Relaxed structures: P-3m1 MgI2(0001) on Pca21 ZrO2(100)

5 cells of MgI2(0001) on 3 of ZrO2(100), with [1-100] along [011]; the film is strained by +3.6% and −0.3% in the plane and −0.7% along its normal. The learned potential PET-MAD placed the film on the substrate, for up to three pairs of terminations. DFT then relaxed up to 6 Å on each side of the interface, with the rest of the substrate held and the rest of the film rigid, and the same atoms of each slab alone.

The interface (30 I, 15 Mg, 84 O and 42 Zr atoms), relaxed in r2SCAN+rVV10:
171
Lattice="5.0641 5.0854 0 -10.1283 5.0854 0 0 0 51.2" pbc="T T F"
O -5.038 3.837 6.839
O 0.026 3.836 6.839
O -5.038 8.922 6.839
O -7.619 6.23 7.022
O -2.555 6.23 7.022
O 2.509 6.23 7.022
Zr -3.848 2.555 7.789
Zr 1.216 2.555 7.789
Zr -3.848 7.64 7.789
Zr -6.298 5.036 7.945
Zr -1.233 5.036 7.945
Zr 3.831 5.036 7.945
O -2.325 3.485 8.644
O 2.74 3.485 8.644
O -2.325 8.57 8.644
O 0.097 1.267 8.9
O -4.967 6.352 8.9
O 0.097 6.352 8.9
O -4.953 3.8 9.438
O 0.111 3.8 9.438
O -4.953 8.885 9.438
O -7.363 5.948 9.767
O -2.299 5.948 9.767
O 2.765 5.948 9.767
Zr -1.213 2.543 10.386
Zr -6.277 7.628 10.386
Zr -1.213 7.629 10.386
Zr -8.939 5.065 10.674
Zr -3.875 5.065 10.674
Zr 1.19 5.065 10.674
O -2.859 3.311 11.269
O 2.206 3.311 11.269
O -2.859 8.397 11.269
O -0.178 1.264 11.687
O -5.242 6.349 11.687
O -0.178 6.349 11.687
O -5.248 3.803 12.009
O -0.184 3.803 12.009
O -5.248 8.888 12.009
O -7.954 5.795 12.48
O -2.889 5.795 12.48
O 2.175 5.795 12.48
Zr -3.885 2.551 13.016
Zr 1.179 2.551 13.016
Zr -3.885 7.636 13.016
Zr -6.244 5.094 13.34
Zr -1.179 5.094 13.34
Zr 3.885 5.094 13.34
O -2.175 3.252 13.876
O 2.889 3.252 13.876
O -2.175 8.337 13.876
O 0.195 1.272 14.404
O -4.869 6.357 14.404
O 0.195 6.357 14.404
O -4.869 3.814 14.588
O 0.195 3.814 14.588
O -4.869 8.9 14.588
O -7.239 5.795 15.116
O -2.175 5.795 15.116
O 2.889 5.795 15.116
Zr -1.179 2.551 15.652
Zr -6.244 7.636 15.652
Zr -1.179 7.636 15.652
Zr -8.949 5.094 15.976
Zr -3.885 5.094 15.976
Zr 1.179 5.094 15.976
O -2.889 3.252 16.512
O 2.175 3.252 16.512
O -2.889 8.337 16.512
O -0.195 1.272 17.04
O -5.259 6.357 17.04
O -0.195 6.357 17.04
O -5.259 3.814 17.224
O -0.195 3.814 17.224
O -5.259 8.9 17.224
O -7.954 5.795 17.752
O -2.889 5.795 17.752
O 2.175 5.795 17.752
Zr -3.885 2.551 18.288
Zr 1.179 2.551 18.288
Zr -3.885 7.636 18.288
Zr -6.244 5.094 18.612
Zr -1.179 5.094 18.612
Zr 3.885 5.094 18.612
O -2.175 3.252 19.148
O 2.889 3.252 19.148
O -2.175 8.337 19.148
O 0.189 1.262 19.623
O -4.877 6.348 19.622
O 0.189 6.348 19.625
O -4.889 3.813 19.94
O 0.172 3.811 19.946
O -4.89 8.896 19.944
O -7.265 5.848 20.365
O 2.863 5.847 20.363
O -2.201 5.853 20.364
Zr -1.196 2.521 20.953
Zr -6.259 7.61 20.954
Zr -1.192 7.612 20.955
Zr -8.918 5.089 21.244
Zr -3.853 5.092 21.239
Zr 1.207 5.09 21.245
O -2.78 3.395 21.84
O 2.279 3.39 21.848
O -2.781 8.478 21.854
O -0.103 1.274 22.194
O -5.166 6.358 22.19
O -0.113 6.352 22.194
O -5.166 3.826 22.722
O -0.097 3.835 22.75
O -5.171 8.914 22.733
O -7.8 6.021 22.987
O -2.737 6.021 22.999
O 2.33 6.029 22.978
Zr -3.818 2.512 23.668
Zr 1.238 2.501 23.674
Zr -3.85 7.573 23.674
Zr -6.292 5.086 23.853
Zr -1.202 5.128 23.869
Zr 3.847 5.118 23.855
O -2.49 3.678 24.583
O 2.566 3.684 24.59
O -2.52 8.752 24.593
O -0.016 1.313 24.782
O -5.105 6.378 24.779
O 0.001 6.431 24.783
I 1.81 1.914 27.543
I -5.32 3.965 27.453
I -1.283 4.962 27.516
I 2.768 5.995 27.463
I -4.326 8.085 27.545
Mg -0.596 2.574 29.13
Mg -3.667 5.66 29.128
Mg 0.417 6.678 29.096
Mg 3.45 3.628 29.164
Mg -7.686 4.647 29.162
I 0.057 0.247 30.813
I -2.972 3.276 30.76
I 1.076 4.306 30.771
I -5.985 6.318 30.811
I -1.942 7.344 30.764
I -0.662 2.533 34.324
I 3.39 3.55 34.324
I -7.751 4.568 34.324
I -3.7 5.585 34.324
I 0.351 6.602 34.324
Mg 0.012 0.156 35.97
Mg -3.026 3.207 35.97
Mg 1.025 4.224 35.97
Mg -6.065 6.258 35.97
Mg -2.014 7.275 35.97
I 1.699 1.847 37.613
I -5.391 3.882 37.613
I -1.34 4.899 37.613
I 2.711 5.916 37.613
I -4.378 7.95 37.613
I -0.637 2.56 41.131
I 3.414 3.577 41.131
I -7.727 4.594 41.131
I -3.676 5.611 41.131
I 0.375 6.628 41.131
Mg 0.036 0.183 42.77
Mg -3.002 3.234 42.77
Mg 1.049 4.251 42.77
Mg -6.041 6.285 42.77
Mg -1.989 7.302 42.77
I 1.723 1.874 44.4
I -5.367 3.909 44.4
I -1.316 4.926 44.4
I 2.736 5.943 44.4
I -4.354 7.977 44.4

The strained slab of P-3m1 MgI2(0001) alone (30 I and 15 Mg atoms), relaxed in r2SCAN+rVV10:
45
Lattice="5.0641 5.0854 0 -10.1283 5.0854 0 0 0 30.24" pbc="T T F"
I 1.749 1.914 6.674
I -5.339 3.953 6.676
I -1.293 4.97 6.679
I 2.762 5.981 6.683
I -4.328 8.018 6.675
Mg -0.614 2.594 8.31
Mg 3.436 3.606 8.312
Mg -7.704 4.626 8.31
Mg -3.655 5.647 8.313
Mg 0.397 6.664 8.312
I 0.06 0.215 9.949
I -2.977 3.271 9.951
I 1.075 4.285 9.95
I -6.019 6.314 9.956
I -1.966 7.335 9.956
I -0.663 2.526 13.49
I 3.388 3.543 13.49
I -7.753 4.56 13.49
I -3.701 5.577 13.49
I 0.35 6.594 13.49
Mg 0.011 0.148 15.136
Mg -3.028 3.199 15.136
Mg 1.024 4.216 15.136
Mg -6.066 6.251 15.136
Mg -2.015 7.268 15.136
I 1.697 1.84 16.779
I -5.393 3.874 16.779
I -1.341 4.891 16.779
I 2.71 5.908 16.779
I -4.38 7.942 16.779
I -0.639 2.552 20.296
I 3.413 3.569 20.296
I -7.729 4.586 20.296
I -3.677 5.603 20.296
I 0.374 6.62 20.296
Mg 0.035 0.175 21.935
Mg -3.004 3.226 21.935
Mg 1.048 4.243 21.935
Mg -6.042 6.277 21.935
Mg -1.991 7.295 21.935
I 1.721 1.867 23.566
I -5.369 3.901 23.566
I -1.317 4.918 23.566
I 2.734 5.935 23.566
I -4.356 7.969 23.566
